Relaxed point defects in CaGa2O4 (Pna21)

Each is one defect in a periodic cell, named by the atoms that it adds and removes. Nearby atoms may have rearranged, and its site needn't be the most stable one. Unless it was free, the lattice is the bulk crystal's, which may come from another functional.

O in place of one Ca atom (Ca15Ga32O65, charge -1, atomic moments summing to 0.9 μB), loosely relaxed in r2SCAN:
112
Lattice="0 7.7285 9.1334 0 7.7285 -9.1334 -10.3291 7.7285 0" pbc="T T T"
O -8.276 13.87 -7.527
O -4.644 10.349 -7.393
O -10.058 16.52 -7.137
O -3.115 8.05 -6.215
Ga -3.54 9.855 -6.02
O -1.822 10.491 -6.005
Ga -9.041 13.059 -6.013
O -0.509 5.781 -5.897
O -5.641 13.529 -5.948
Ca -1.116 7.783 -4.684
Ca -6.388 11.597 -4.637
O -4.184 10.627 -4.444
O -8.251 13.408 -4.382
O -9.252 16.396 -4.392
O -3.115 13.627 -4.349
Ca -1.803 11.807 -4.189
Ca -7.03 15.298 -4.109
O -4.873 15.711 -3.605
O -10.033 11.341 -3.486
O -10.105 19.029 -3.392
O -5.059 8.086 -3.284
Ga -4.271 6.417 -2.966
O -2.065 9.254 -2.958
Ga -3.881 9.524 -2.993
Ga -9.106 9.832 -3.002
O -7.272 10.084 -2.991
Ga -9.38 12.985 -2.963
Ga -4.295 14.073 -2.989
Ga -9.071 17.579 -2.976
O -0.61 6.279 -2.94
O -5.785 13 -2.866
O -7.226 17.817 -2.881
O -2.059 4.072 -1.678
Ga -6.315 9.109 -1.748
O -2.114 11.784 -1.673
O -7.13 15.261 -1.634
Ga -1.315 2.368 -1.494
Ga -1.592 5.859 -1.454
O -7.324 7.595 -1.518
O -10.002 9.288 -1.506
Ga -1.268 10.12 -1.471
O -3.365 6.446 -1.388
Ga -6.815 13.407 -1.371
Ga -1.654 13.574 -1.449
O -3.395 14.215 -1.407
Ga -6.457 16.957 -1.402
O -8.576 20.646 -1.4
O -4.674 9.867 -1.347
O -8.613 13.073 -1.334
O -9.858 17.207 -1.329
O -4.669 17.48 -1.31
Ca -3.972 3.932 -0.033
Ca -9.316 7.643 -0.047
Ca -3.964 11.653 -0.013
Ca -9.12 15.3 -0.031
O -6.148 4.965 0.117
O -0.991 6.636 0.126
O -6.925 9.923 0.117
O -5.974 12.744 0.121
O -1.076 14.402 0.121
O -2.018 2.083 0.22
O -2.086 9.683 0.167
O -7.233 17.393 0.224
Ca -3.236 7.769 0.439
Ca -3.293 15.625 0.389
Ca -8.473 19.263 0.411
O -8.173 9.747 0.562
O -5.484 7.615 0.873
O -0.343 11.788 0.922
O -5.409 15.303 1.115
O -0.021 4.121 1.344
Ga -6.413 6.153 1.546
Ga -0.932 10.15 1.531
Ga -0.829 2.489 1.59
O -3.076 5.483 1.639
Ga -1.207 5.509 1.611
Ga -1.265 13.237 1.568
Ga -6.402 13.795 1.567
Ga -6.083 16.937 1.585
Ga -5.955 9.193 1.66
O -3.11 13.184 1.684
O -9.826 16.758 1.732
O -8.205 14.037 1.798
O -4.607 10.373 1.851
O -3.137 8.014 2.887
Ga -9.095 12.822 2.926
O -8.347 19.084 2.854
O -7.006 8.718 3.042
Ga -3.858 6.301 3.149
Ga -8.718 9.455 3.085
Ga -3.896 14.093 3.114
Ga -8.737 17.279 3.11
Ga -3.506 9.818 3.211
O -1.765 10.422 3.151
O -8.214 11.204 3.173
O -6.935 16.818 3.195
O -0.496 5.859 3.288
O -5.667 13.574 3.288
Ca -1.151 7.722 4.561
Ca -6.399 11.663 4.589
O -4.171 10.663 4.733
O -8.31 13.355 4.683
Ca -7.053 15.185 4.748
O -9.319 16.427 4.656
O -3.14 13.738 4.783
Ca -1.801 11.865 4.946
Ga -3.963 9.45 6.134
Ga -9.4 12.966 6.087
O -2.132 9.254 6.178
O -0.583 6.289 6.273
O -5.786 13.108 6.289
Ga -6.829 13.531 7.734

O in place of one Ca atom (Ca15Ga32O65, charge -3, atomic moments summing to 0.9 μB), loosely relaxed in r2SCAN:
112
Lattice="0 7.7285 9.1334 0 7.7285 -9.1334 -10.3291 7.7285 0" pbc="T T T"
O -8.224 13.91 -7.521
O -4.613 10.29 -7.42
O -10.117 16.534 -7.209
O -3.034 8.012 -6.177
O -1.874 10.659 -6.202
Ga -3.484 9.814 -6.058
Ga -8.962 13.086 -6.006
O -0.446 5.752 -5.911
O -5.706 13.521 -5.865
Ca -1.103 7.678 -4.583
Ca -6.321 11.55 -4.609
O -4.169 10.543 -4.46
O -8.254 13.591 -4.372
O -3.148 13.597 -4.373
O -9.369 16.581 -4.438
Ca -1.902 11.738 -4.238
Ca -7.112 15.529 -4.207
O -9.838 11.39 -3.663
O -4.923 15.641 -3.653
O -4.75 7.835 -3.529
O -10.255 19.067 -3.214
Ga -4.08 6.207 -2.956
O -2.058 9.304 -2.997
Ga -3.915 9.381 -3.017
Ga -9.055 9.863 -3.03
O -7.196 9.962 -2.979
Ga -9.331 13.019 -2.96
Ga -4.321 14.015 -2.998
Ga -9.034 17.7 -2.99
O -7.178 17.684 -2.886
O -0.59 6.214 -2.759
O -5.693 12.813 -2.764
O -2.086 3.864 -2.032
O -7.166 7.452 -1.728
O -2.179 11.839 -1.683
Ga -1.215 10.216 -1.564
O -7.093 15.167 -1.645
O -9.924 9.38 -1.505
Ga -1.671 13.62 -1.463
O -8.414 20.43 -1.499
Ga -6.504 9.179 -1.421
O -3.405 14.281 -1.437
Ga -6.39 16.856 -1.403
O -4.618 17.405 -1.368
O -3.289 6.179 -1.31
O -4.69 9.643 -1.34
O -8.58 12.967 -1.319
Ga -6.789 13.326 -1.347
O -9.803 17.273 -1.325
Ga -1.48 5.534 -1.236
Ca -9.131 15.32 -0.053
Ca -3.776 3.873 -0.03
Ca -3.943 11.569 -0.046
O -1.991 1.871 0.135
O -6.084 4.919 0.133
O -1.018 6.875 0.143
Ca -9.194 7.859 0.084
O -2.087 9.742 0.073
O -0.99 14.391 0.089
O -7.345 9.533 0.163
O -5.944 12.684 0.158
O -7.185 17.307 0.213
Ca -3.309 7.807 0.306
O -1.224 4.309 0.366
Ca -8.433 19.181 0.383
Ca -3.234 15.522 0.451
O -0.278 11.792 0.869
O -5.453 7.626 1.14
O -5.372 15.25 1.167
Ga -0.8 2.667 1.403
Ga -0.895 10.14 1.417
Ga -6.184 9.283 1.542
Ga -1.187 13.239 1.536
O -3.257 5.646 1.632
Ga -1.389 5.695 1.562
Ga -6.36 6.088 1.554
O -3.048 13.203 1.647
Ga -6.364 13.742 1.603
Ga -6.054 16.888 1.602
O -9.721 16.842 1.675
O -4.665 10.323 1.784
O -8.169 14.016 1.793
O -9.54 11.269 2.046
O -3.038 8.016 2.927
O -8.235 19.121 2.863
Ga -8.948 9.761 3.047
O -1.751 10.436 3.007
Ga -9.079 12.877 2.967
O -7.117 9.298 3.128
Ga -3.482 9.791 3.086
Ga -3.839 14.058 3.134
Ga -8.693 17.319 3.115
O -0.527 5.822 3.161
Ga -3.949 6.405 3.166
O -6.901 16.814 3.224
O -5.595 13.471 3.294
O -8.206 11.568 4.074
Ca -1.113 7.657 4.503
Ca -6.077 11.488 4.602
O -9.337 16.476 4.628
O -4.007 10.534 4.701
O -3.004 13.578 4.721
O -8.495 13.666 4.718
Ca -1.672 11.773 4.85
Ca -6.916 15.288 4.933
O -2.078 8.983 6.144
Ga -3.881 9.31 6.101
Ga -9.426 12.979 6.141
O -0.567 6.336 6.293
O -5.624 12.92 6.294
Ga -1.348 9.95 7.573
Ga -6.709 13.413 7.689

O in place of one Ga atom (Ca16Ga31O65, charge +1, atomic moments summing to 1.7 μB), loosely relaxed in r2SCAN:
112
Lattice="0 7.7285 9.1334 0 7.7285 -9.1334 -10.3291 7.7285 0" pbc="T T T"
O -8.243 13.877 -7.535
O -4.789 10.403 -7.262
O -9.89 16.939 -6.923
O -3.092 8.064 -6.252
O -1.997 10.633 -6.027
Ga -9.007 13.024 -6.045
O -0.418 5.934 -5.948
Ga -3.635 9.829 -5.946
O -5.642 13.51 -5.908
Ca -1.194 7.699 -4.562
Ca -6.342 11.557 -4.631
O -4.233 10.569 -4.351
O -8.203 13.449 -4.423
O -2.999 13.564 -4.439
Ca -6.879 15.267 -4.285
O -9.802 18.913 -4.303
Ca -1.753 11.691 -4.104
O -9.158 16.322 -4.111
O -4.862 7.912 -3.59
O -10.021 11.372 -3.634
O -4.807 15.608 -3.541
Ga -9.378 13.002 -3.075
Ga -4.218 6.288 -3.037
Ga -4.113 13.976 -3.026
O -2.11 9.257 -2.894
Ga -3.998 9.387 -2.95
Ga -9.112 9.937 -2.931
O -7.248 9.954 -2.857
O -5.564 12.854 -2.878
O -8.804 16.934 -2.891
O -7.537 17.365 -2.889
O -0.491 6.379 -2.808
O -7.17 15.067 -1.683
O -8.391 20.209 -1.694
O -2.067 4.089 -1.638
O -2.118 11.793 -1.64
O -8.437 12.651 -1.555
O -7.255 7.432 -1.546
Ga -6.713 13.273 -1.531
Ga -1.463 13.538 -1.462
O -3.169 14.291 -1.498
Ga -1.321 2.4 -1.368
Ga -1.599 5.882 -1.425
O -3.361 6.476 -1.438
Ga -1.481 10.092 -1.374
Ga -6.514 9.138 -1.316
O -9.863 9.651 -1.255
O -4.703 17.416 -1.296
O -4.72 9.633 -1.249
Ga -6.203 16.431 -0.983
O -10.02 17.584 -0.902
Ca -3.991 3.882 0.013
Ca -9.19 15.515 -0.018
O -6.11 4.951 0.094
O -0.979 6.765 0.082
Ca -3.988 11.549 0.074
O -6.059 12.639 0.082
O -0.835 14.409 0.068
O -7.332 17.276 0.232
O -2.075 1.977 0.274
Ca -9.137 7.914 0.257
O -7.356 9.61 0.282
O -2.235 9.731 0.284
Ca -8.491 19.219 0.323
Ca -3.422 7.794 0.408
Ca -8.518 11.542 0.367
Ca -3.177 15.499 0.405
O -5.493 15.464 0.732
O -0.349 4.116 0.945
O -0.304 11.767 1.019
O -5.562 7.693 1.19
Ga -6.323 13.903 1.407
Ga -1.231 5.617 1.535
Ga -6.384 6.093 1.535
Ga -1.167 13.286 1.541
O -8.158 14.107 1.468
O -3.1 5.55 1.562
Ga -1.003 10.167 1.611
O -3.026 13.292 1.566
Ga -0.973 2.539 1.661
Ga -6.191 16.989 1.673
Ga -6.279 9.304 1.762
O -9.91 16.758 1.825
O -4.823 10.437 1.96
O -8.119 11.63 2.639
O -3.128 8.006 2.913
O -8.281 19.053 2.862
Ga -8.912 13.285 2.977
O -0.361 6.047 3.09
Ga -3.852 6.291 3.116
O -1.92 10.488 3.141
O -5.548 13.633 3.052
Ga -3.769 14.071 3.113
Ga -3.62 9.767 3.192
O -7.046 16.66 3.222
Ga -8.809 17.293 3.198
O -7.116 9.314 3.405
Ga -8.872 10.124 3.514
Ca -6.196 11.722 4.213
Ca -1.16 7.632 4.597
O -8.131 13.512 4.641
O -3.013 13.608 4.733
O -4.191 10.567 4.787
O -9.384 16.475 4.774
Ca -1.897 11.634 5.056
Ca -7.071 15.426 5.106
Ga -9.249 12.655 5.84
O -0.474 5.932 6.127
Ga -3.931 9.37 6.182
O -5.677 12.912 6.207
O -2.066 9.289 6.255
Ga -6.775 13.359 7.617

O in place of one Ga atom (Ca16Ga31O65, charge +3), loosely relaxed in r2SCAN:
112
Lattice="0 7.7285 9.1334 0 7.7285 -9.1334 -10.3291 7.7285 0" pbc="T T T"
O -6.334 12.535 -9.017
Ga -6.458 13.733 -7.559
O -8.31 13.912 -7.528
O -4.702 10.319 -7.328
O -2.975 8.113 -6.21
Ga -3.543 9.873 -5.976
O -1.863 10.615 -6.017
Ga -9.081 13.127 -6.022
O -5.622 13.427 -5.919
O -0.553 5.825 -5.834
Ca -6.326 11.498 -4.654
Ca -1.188 7.782 -4.591
O -4.168 10.575 -4.367
O -2.898 13.502 -4.416
O -8.339 13.658 -4.423
O -9.711 17.057 -4.353
Ca -6.758 15.184 -4.175
Ca -1.763 11.59 -4.065
O -10.03 11.418 -3.665
O -4.937 7.904 -3.636
O -4.651 15.573 -3.601
O -9.655 19.596 -3.497
Ga -4.315 6.257 -3.075
Ga -9.429 13.054 -3.073
Ga -3.998 9.347 -2.979
Ga -9.136 9.995 -2.953
O -5.634 12.972 -2.978
Ga -4.053 13.928 -3.03
O -2.126 9.226 -2.897
Ga -9.013 17.803 -2.854
O -0.574 6.401 -2.837
O -7.271 9.999 -2.844
O -7.198 17.74 -2.826
O -2.082 4.092 -1.726
O -1.971 11.709 -1.702
O -7.134 15.165 -1.659
O -7.306 7.456 -1.607
O -8.452 12.739 -1.567
Ga -6.722 13.354 -1.563
O -3.438 6.438 -1.474
O -3.164 14.134 -1.454
O -8.679 20.48 -1.515
Ga -1.305 2.434 -1.411
Ga -1.657 5.885 -1.445
Ga -1.378 9.977 -1.372
Ga -6.419 16.847 -1.369
Ga -6.516 9.162 -1.328
O -4.726 9.627 -1.29
O -9.835 9.727 -1.256
O -9.859 17.472 -1.272
Ga -1.489 13.389 -1.198
O -4.625 17.276 -1.246
Ca -9.173 15.463 -0.074
Ca -3.984 3.842 -0.027
O -6.004 12.624 -0.005
O -1.011 6.738 0.085
Ca -9.189 7.81 0.088
Ca -3.979 11.461 0.077
O -2.124 2.057 0.215
O -0.984 14.447 0.218
O -7.322 9.565 0.288
O -2.179 9.649 0.251
Ca -8.538 11.456 0.258
Ca -3.27 15.579 0.315
O -7.223 17.158 0.283
Ca -3.387 7.726 0.416
Ca -8.602 19.043 0.501
O -0.5 11.823 0.946
O -0.269 4.118 1.01
O -5.562 7.503 1.016
O -8.243 13.838 1.296
Ga -6.421 13.739 1.372
Ga -0.971 2.512 1.58
O -3.046 5.441 1.588
Ga -1.187 5.601 1.567
Ga -1.009 10.165 1.589
O -3.214 13.25 1.626
O -5.276 15.165 1.56
Ga -6.19 9.106 1.678
Ga -1.345 13.299 1.671
O -9.767 16.927 1.698
Ga -6.103 16.874 1.722
O -9.931 9.039 1.868
O -4.758 10.25 1.916
O -8.275 11.372 2.83
O -3.134 7.898 2.883
Ga -8.9 13.082 2.883
O -8.357 19.159 2.882
Ga -3.976 14.281 3.011
Ga -3.817 6.173 3.131
O -0.255 6.028 3.157
Ga -8.82 9.646 3.186
Ga -3.593 9.665 3.218
O -1.814 10.241 3.218
O -6.047 13.232 3.201
Ga -8.805 17.381 3.207
O -7.087 8.968 3.293
O -7.007 16.878 3.297
O -7.297 13.6 3.951
Ca -1.196 7.802 4.447
Ca -6.284 11.337 4.548
O -3.316 13.55 4.581
O -4.121 10.504 4.803
O -9.381 16.496 4.751
Ca -1.894 11.779 4.919
Ca -7.151 15.563 5.136
Ga -3.827 9.321 6.213
O -1.984 9.18 6.283
O -5.767 12.86 6.31
O -9.29 13.116 6.359
O -0.133 6.194 6.56
Ga -6.752 13.444 7.71

O in place of one Ga atom (Ca16Ga31O65, charge -1), loosely relaxed in r2SCAN:
112
Lattice="0 7.7285 9.1334 0 7.7285 -9.1334 -10.3291 7.7285 0" pbc="T T T"
Ga -6.413 13.775 -7.568
O -4.676 10.136 -7.451
O -8.266 13.941 -7.456
O -10.035 16.514 -6.934
O -3.09 7.991 -6.189
Ga -3.662 9.756 -5.982
O -1.959 10.476 -5.951
O -0.494 5.814 -5.872
Ga -9.025 13.118 -5.949
O -5.647 13.438 -5.911
O -9.108 17.029 -5.943
Ca -1.315 7.634 -4.583
Ca -6.406 11.562 -4.569
O -9.4 16.371 -4.64
O -4.282 10.549 -4.417
O -3.065 13.553 -4.354
O -8.213 13.553 -4.337
Ca -6.925 15.498 -4.313
Ca -1.895 11.656 -4.086
O -10.01 19.122 -3.714
O -4.865 7.869 -3.564
O -10.007 11.429 -3.514
O -4.809 15.646 -3.49
Ga -9.103 17.664 -3.159
Ga -4.219 6.233 -3.006
O -2.128 9.32 -2.992
Ga -3.994 9.37 -2.996
Ga -9.13 9.91 -2.974
Ga -9.372 13.075 -2.974
Ga -4.206 14 -2.969
O -7.27 17.687 -3.028
O -7.277 9.987 -2.872
O -0.519 6.43 -2.784
O -5.642 12.868 -2.757
O -7.263 7.432 -1.66
O -1.989 11.802 -1.672
O -7.188 15.236 -1.742
O -2.045 4.078 -1.585
Ga -1.293 10.074 -1.48
Ga -6.5 16.931 -1.473
O -9.853 17.262 -1.524
Ga -1.292 2.387 -1.355
Ga -1.6 5.884 -1.396
O -3.339 6.52 -1.414
Ga -6.513 9.121 -1.382
O -8.523 12.912 -1.367
Ga -6.742 13.475 -1.405
Ga -1.552 13.599 -1.387
O -3.331 14.143 -1.36
O -8.541 20.457 -1.432
O -9.84 9.599 -1.277
O -4.747 9.68 -1.338
O -4.721 17.446 -1.31
Ca -3.995 11.663 -0.112
Ca -9.158 15.495 -0.058
Ca -4.032 3.846 0.002
Ca -9.101 7.7 0.023
O -2.023 9.601 0.121
O -6.173 12.616 0.139
O -6.188 4.855 0.157
O -0.927 6.627 0.161
O -0.919 14.448 0.152
O -7.28 17.282 0.179
O -2.019 1.924 0.289
O -7.35 9.518 0.261
Ca -3.416 7.892 0.44
Ca -8.437 11.469 0.364
Ca -3.372 15.548 0.446
Ca -8.552 19.156 0.468
O -5.591 7.555 0.964
O -0.418 11.779 0.973
O -0.212 3.983 1.141
O -5.461 15.114 1.147
O -4.45 10.158 1.487
O -3.065 5.363 1.644
Ga -1.202 5.49 1.599
Ga -6.087 9.25 1.594
Ga -1.057 10.154 1.59
O -3.091 13.231 1.619
Ga -1.239 13.286 1.586
Ga -6.167 16.742 1.572
Ga -0.97 2.433 1.719
Ga -6.517 13.601 1.722
O -9.787 16.951 1.678
O -8.198 14.47 1.774
O -7.707 11.981 2.463
O -3.209 7.903 2.912
O -8.334 19.15 2.927
Ga -3.856 6.19 3.138
Ga -8.916 13.277 3.054
Ga -3.877 14.032 3.13
Ga -8.756 17.333 3.138
O -0.408 5.932 3.205
Ga -3.854 9.666 3.191
O -1.947 10.217 3.168
O -6.95 16.885 3.231
O -6.062 9.313 3.401
O -5.605 13.525 3.375
Ca -6.352 11.522 4.428
Ca -1.243 7.751 4.522
O -9.402 16.516 4.689
O -4.091 10.642 4.797
O -8.23 13.503 4.784
O -3.026 13.581 4.76
Ca -1.867 11.618 4.949
Ca -7.003 15.368 4.934
Ga -9.399 13.008 6.095
Ga -3.913 9.428 6.181
O -0.523 6.384 6.319
O -2.055 9.276 6.285
O -5.649 12.833 6.372
Ga -6.789 13.363 7.698

O in place of one Ga atom (Ca16Ga31O65, charge -3), relaxed in r2SCAN:
112
Lattice="0 7.7285 9.1334 0 7.7285 -9.1334 -10.3291 7.7285 0" pbc="T T T"
O -8.317 13.733 -7.578
Ga -6.465 13.707 -7.596
O -4.556 10.108 -7.451
O -3.012 7.948 -6.213
Ga -3.47 9.735 -6.025
Ga -9.049 13.047 -5.999
O -5.626 13.274 -6.01
O -0.483 5.864 -5.906
O -1.691 10.272 -5.896
Ca -6.385 11.536 -4.62
Ca -1.109 7.731 -4.52
O -4.138 10.568 -4.489
O -8.193 13.488 -4.405
O -3.109 13.59 -4.357
Ca -7.264 15.686 -4.381
Ca -1.835 11.703 -4.134
O -9.428 16.172 -3.951
O -4.768 7.907 -3.599
O -10.012 11.397 -3.615
O -10.018 19.127 -3.551
O -4.991 15.668 -3.466
Ga -9.122 9.898 -3.051
Ga -4.183 6.262 -2.993
Ga -3.887 9.408 -3.044
O -7.26 9.992 -3.012
Ga -9.383 13.053 -3.043
Ga -4.29 14.046 -2.997
Ga -9.148 17.617 -2.952
O -2.042 9.357 -2.914
O -7.277 17.846 -2.851
O -0.613 6.257 -2.798
O -5.647 12.829 -2.742
O -7.138 7.473 -1.784
O -2.086 11.865 -1.668
O -7.25 15.256 -1.598
O -2.067 4.014 -1.532
Ga -6.463 9.192 -1.514
Ga -1.301 2.311 -1.35
O -9.849 9.542 -1.39
O -4.684 9.704 -1.407
Ga -1.308 10.191 -1.389
O -8.517 12.824 -1.45
Ga -6.775 13.485 -1.432
Ga -1.628 13.659 -1.435
O -3.372 14.272 -1.414
Ga -6.487 16.935 -1.421
O -8.562 20.668 -1.374
Ga -1.625 5.83 -1.347
O -3.375 6.476 -1.343
O -4.687 17.413 -1.259
O -9.838 17.542 -1.193
Ca -9.038 7.618 -0.132
Ca -4.068 11.645 -0.058
Ca -3.998 3.856 0.003
O -7.297 9.622 0.037
Ca -9.162 15.555 -0.001
O -6.121 4.86 0.084
O -6.2 12.673 0.137
O -0.945 14.423 0.114
O -0.885 6.589 0.166
O -2.13 9.669 0.167
O -7.247 17.339 0.251
O -1.887 1.873 0.351
Ca -3.678 8.075 0.392
Ca -8.408 11.466 0.373
Ca -3.365 15.588 0.448
Ca -8.63 19.162 0.395
O -5.801 7.577 1.024
O -0.456 11.75 1.038
O -0.152 4.004 1.18
O -5.449 15.144 1.159
O -4.654 10.105 1.451
Ga -1.186 5.472 1.61
Ga -1.13 10.139 1.648
O -3.11 13.196 1.63
Ga -1.255 13.298 1.572
Ga -6.107 16.787 1.601
Ga -0.702 2.343 1.718
O -3.019 5.223 1.721
O -9.594 8.854 1.708
Ga -6.451 9.242 1.677
Ga -6.516 13.646 1.727
O -8.19 14.559 1.845
O -9.908 16.864 1.76
O -8.328 9.06 2.487
O -7.676 12.077 2.465
O -3.309 7.88 2.831
O -8.356 19.076 2.891
Ga -3.884 6.158 3.103
Ga -8.92 13.324 3.069
Ga -8.744 17.268 3.111
O -0.425 5.913 3.241
Ga -4.038 9.635 3.174
O -2.068 10.168 3.199
Ga -3.84 14.029 3.157
O -6.908 16.902 3.247
O -5.598 13.586 3.39
O -6.019 9.383 3.48
Ca -1.288 7.792 4.478
Ca -6.382 11.555 4.475
O -9.399 16.453 4.655
O -4.116 10.647 4.825
O -8.236 13.496 4.805
O -3.022 13.554 4.778
Ca -6.913 15.32 4.892
Ca -1.909 11.592 4.98
Ga -9.412 13.039 6.126
Ga -3.98 9.396 6.175
O -0.565 6.4 6.277
O -2.112 9.232 6.291
O -5.643 12.888 6.319
Ga -6.754 13.401 7.668

O in place of one Ga atom (Ca16Ga31O65, charge -5), loosely relaxed in r2SCAN:
112
Lattice="0 7.7285 9.1334 0 7.7285 -9.1334 -10.3291 7.7285 0" pbc="T T T"
O -8.475 13.434 -7.706
Ga -6.602 13.982 -7.542
O -4.837 10.246 -7.345
O -0.154 8.641 -6.947
O -3.119 8.112 -6.217
O -2.105 10.772 -6.077
Ga -3.696 9.861 -5.969
Ga -9.03 12.939 -6.021
O -5.647 13.389 -6
O -0.496 5.676 -5.869
Ca -0.915 7.816 -4.823
Ca -6.426 11.636 -4.568
Ca -7.117 15.633 -4.558
O -4.309 10.615 -4.388
O -8.164 13.433 -4.441
O -3.129 13.596 -4.384
Ca -1.842 11.753 -4.104
O -9.264 16.169 -4.061
O -9.985 19.078 -3.68
O -4.812 7.94 -3.624
O -10.001 11.396 -3.54
O -4.954 15.719 -3.427
Ga -9.346 13.07 -3.063
Ga -4.173 6.315 -3.028
Ga -3.932 9.418 -3.011
O -2.064 9.423 -3.023
Ga -4.264 14.083 -3.005
Ga -9.069 17.604 -3.034
O -0.545 6.33 -2.891
Ga -9.142 9.906 -2.9
O -7.285 9.983 -2.874
O -7.216 17.852 -2.884
O -5.635 12.886 -2.747
O -2.093 4.103 -1.653
O -7.219 7.489 -1.676
O -2.068 11.84 -1.646
O -7.239 15.236 -1.587
Ga -1.581 5.887 -1.455
O -3.269 6.629 -1.464
Ga -1.274 10.157 -1.473
O -8.485 12.818 -1.468
Ga -6.479 16.912 -1.461
O -8.474 20.45 -1.523
O -4.723 9.749 -1.389
Ga -6.751 13.483 -1.41
Ga -1.584 13.634 -1.427
O -3.339 14.244 -1.421
Ga -1.351 2.413 -1.348
Ga -6.486 9.16 -1.334
O -4.708 17.448 -1.254
O -9.811 17.496 -1.296
O -9.889 9.665 -1.212
Ca -4.027 11.611 -0.075
Ca -9.165 15.551 -0.054
Ca -4.094 3.87 0.07
O -0.855 6.573 0.105
O -2.013 9.59 0.099
O -6.157 12.633 0.133
O -0.942 14.419 0.112
O -6.188 4.927 0.188
O -7.294 17.272 0.21
O -2.214 2.077 0.255
O -7.281 9.652 0.251
Ca -8.578 19.152 0.34
Ca -8.432 11.524 0.394
Ca -3.325 15.561 0.442
Ca -3.389 7.897 0.465
Ca -9.115 7.873 0.627
O -5.489 7.53 0.768
O -0.451 11.716 0.964
O -0.233 3.941 1.115
O -5.434 15.133 1.146
O -4.447 10.07 1.434
Ga -1.198 5.45 1.558
O -3.057 5.483 1.565
Ga -1.094 10.118 1.606
O -3.08 13.289 1.626
Ga -1.216 13.265 1.556
O -8.235 14.325 1.621
Ga -6.201 16.734 1.595
Ga -1.042 2.373 1.71
Ga -6.172 9.081 1.703
Ga -6.488 13.603 1.713
O -9.932 16.768 1.817
O -7.494 7.824 2.328
O -7.705 11.958 2.532
O -3.224 7.945 2.961
Ga -8.928 13.263 3.029
O -8.33 18.956 3.006
Ga -3.903 6.228 3.078
Ga -3.859 14.141 3.131
O -0.424 5.915 3.177
Ga -3.912 9.742 3.208
O -1.992 10.273 3.173
O -7.055 16.609 3.211
Ga -8.813 17.196 3.205
O -5.577 13.541 3.35
O -5.846 9.56 3.489
Ca -1.289 7.761 4.51
Ca -6.317 11.594 4.515
O -8.265 13.562 4.744
O -3.026 13.642 4.722
O -9.451 16.459 4.796
O -3.985 10.74 4.892
Ca -1.826 11.746 4.911
Ca -6.994 15.372 5.08
Ga -9.386 12.984 6.068
O -0.604 6.261 6.201
Ga -3.93 9.453 6.202
O -2.08 9.185 6.339
O -5.645 12.98 6.364
Ga -6.766 13.442 7.761

O in place of one Ga atom (Ca16Ga31O65, charge +2, atomic moments summing to 0.9 μB), loosely relaxed in r2SCAN:
112
Lattice="0 7.7285 9.1334 0 7.7285 -9.1334 -10.3291 7.7285 0" pbc="T T T"
O -6.361 12.552 -8.996
Ga -6.438 13.759 -7.541
O -8.281 14 -7.472
O -4.633 10.259 -7.365
O -2.973 8.097 -6.192
Ga -3.507 9.875 -5.956
O -1.778 10.513 -5.96
Ga -9.058 13.137 -6.015
O -5.596 13.39 -5.931
O -0.534 5.841 -5.836
Ca -1.148 7.812 -4.596
Ca -6.37 11.545 -4.624
O -4.23 10.576 -4.411
O -8.261 13.532 -4.386
O -2.942 13.589 -4.375
O -9.376 16.621 -4.385
Ca -1.48 11.88 -4.251
Ca -6.994 15.361 -4.07
O -10.048 11.395 -3.672
O -4.934 7.917 -3.598
O -4.816 15.525 -3.495
Ga -9.438 13.02 -3.06
Ga -4.321 6.271 -3.034
Ga -3.965 9.39 -3.013
Ga -9.166 9.961 -2.977
Ga -4.135 13.887 -2.984
Ga -9.006 17.853 -3.036
O -0.621 6.327 -2.871
O -2.109 9.2 -2.914
O -7.305 10.019 -2.88
O -5.637 12.83 -2.822
O -7.17 17.693 -2.83
O -1.704 11.804 -1.929
O -2.104 4.048 -1.734
O -7.234 7.512 -1.633
O -7.175 15.161 -1.579
Ga -1.315 10.059 -1.476
O -8.53 12.792 -1.496
Ga -6.774 13.352 -1.497
Ga -1.34 2.382 -1.41
Ga -1.646 5.837 -1.424
O -3.412 6.427 -1.445
Ga -6.491 9.223 -1.377
O -3.258 13.988 -1.369
O -9.797 17.523 -1.398
O -8.759 20.761 -1.425
O -9.868 9.682 -1.292
O -4.712 9.72 -1.335
Ga -6.433 16.846 -1.341
Ga -1.467 13.468 -1.249
O -4.634 17.27 -1.236
Ca -4.003 3.852 -0.036
Ca -9.186 7.765 0.006
Ca -4.037 11.585 0.031
Ca -9.173 15.45 -0.047
O -0.993 6.707 0.104
O -2.144 9.736 0.147
O -6.137 12.645 0.112
O -2.141 2.004 0.221
O -1.034 14.499 0.218
O -7.291 9.58 0.252
Ca -8.555 11.457 0.316
Ca -3.327 15.561 0.336
O -7.216 17.177 0.314
Ca -3.324 7.779 0.397
Ca -8.603 19.078 0.407
O -0.341 4.055 0.946
O -0.482 11.883 0.91
O -5.494 7.489 0.988
Ga -1.019 10.232 1.533
Ga -6.575 13.747 1.505
O -8.388 13.851 1.54
Ga -0.966 2.442 1.573
O -3.033 5.433 1.626
Ga -1.171 5.55 1.578
Ga -6.12 9.112 1.606
O -5.327 15.123 1.634
O -3.207 13.253 1.651
Ga -1.336 13.341 1.663
O -9.807 16.94 1.659
Ga -6.082 16.882 1.742
O -9.907 8.984 1.814
O -4.681 10.252 1.819
O -8.258 11.258 2.698
O -8.381 19.165 2.812
O -3.11 7.927 2.891
Ga -3.987 14.281 3.026
Ga -3.827 6.212 3.136
Ga -8.734 9.516 3.111
O -6.964 8.943 3.229
Ga -3.575 9.702 3.179
O -1.814 10.31 3.173
Ga -8.969 12.878 3.166
Ga -8.82 17.391 3.157
O -0.376 5.821 3.284
O -6.115 13.234 3.301
O -7.024 16.886 3.291
O -7.344 13.456 4.14
Ca -1.202 7.795 4.483
Ca -6.279 11.334 4.636
O -3.38 13.519 4.594
O -9.397 16.494 4.699
O -4.131 10.454 4.789
Ca -1.895 11.811 4.913
O -9.446 11.673 5.104
Ca -7.154 15.556 5.121
Ga -3.884 9.265 6.202
O -2.042 9.097 6.304
O -5.728 12.829 6.408
O -9.282 13.47 6.456
O -0.133 6.505 6.635
Ga -6.777 13.483 7.737
